Relaxed point defects in PtB (R-3m)

Each is one defect in a periodic cell, named by the atoms that it adds and removes. Nearby atoms may have rearranged, and its site needn't be the most stable one. Unless it was free, the lattice is the bulk crystal's, which may come from another functional.

Sb in place of one B atom (B35Pt36Sb), relaxed in r2SCAN:
72
Lattice="7.6975 0.8888 5.6706 3.079 7.1106 -5.6706 0 8.8883 5.6706" pbc="T T T"
Pt 4.649 7.986 -4.004
Pt 6.18 7.131 -1.689
Pt 4.648 9.778 -1.661
Pt 1.543 4.424 -1.649
Pt 3.014 12.421 -1.574
Pt 3.076 7.115 -1.473
B 1.403 6.155 -0.491
B 4.754 6.164 -0.498
B 7.728 6.23 -0.529
B 6.178 8.89 -0.515
B 3.071 9.039 -0.498
B 4.631 11.583 -0.529
B 3.076 14.234 -0.503
B 3.082 3.602 -0.437
B 6.282 7.107 0.437
B 9.315 7.14 0.442
B 6.206 12.487 0.417
B 1.492 4.354 0.49
B 4.672 4.363 0.457
B 7.721 9.766 0.474
B 4.678 9.877 0.463
B 3.062 12.473 0.535
Sb 3.077 7.106 1.147
Pt 6.201 3.425 1.636
Pt 7.852 6.227 1.629
Pt 6.174 8.883 1.609
Pt 7.681 11.536 1.62
Pt 4.692 11.678 1.625
Pt 6.144 14.234 1.601
Pt 3.094 3.583 1.677
Pt 9.248 8.891 1.659
Pt 3.118 14.251 1.659
Pt 1.037 5.97 1.781
Pt 5.11 5.959 1.778
Pt 3.07 9.441 1.768
Pt 4.653 2.648 4.009
Pt 7.695 2.649 3.998
Pt 3.105 5.293 3.98
Pt 1.497 8.035 3.994
Pt 4.645 8.041 3.952
Pt 7.685 8.011 3.978
Pt 6.146 10.674 3.971
Pt 9.203 10.669 4.002
Pt 4.605 13.326 3.999
Pt 7.67 13.344 3.986
Pt 6.234 5.283 4.075
Pt 3.062 10.737 4.08
B 4.641 4.428 5.149
B 3.076 7.122 5.084
B 6.124 7.101 5.126
B 4.607 9.793 5.145
B 7.672 9.769 5.148
B 6.181 1.753 5.177
B 7.726 4.38 5.225
B 1.537 9.784 5.185
B 6.158 12.423 5.152
B 9.165 12.447 5.196
B 7.721 2.6 6.134
B 1.548 8.017 6.12
B 4.551 8.016 6.062
B 7.561 7.981 6.1
B 6.139 10.601 6.096
B 9.159 10.754 6.129
B 7.662 13.339 6.116
B 6.165 5.287 6.189
B 3.076 10.7 6.191
Pt 5.993 7.094 7.286
Pt 7.673 9.747 7.285
Pt 4.597 9.754 7.291
Pt 9.166 12.547 7.342
Pt 7.652 4.31 7.36
Pt 6.164 8.887 9.648
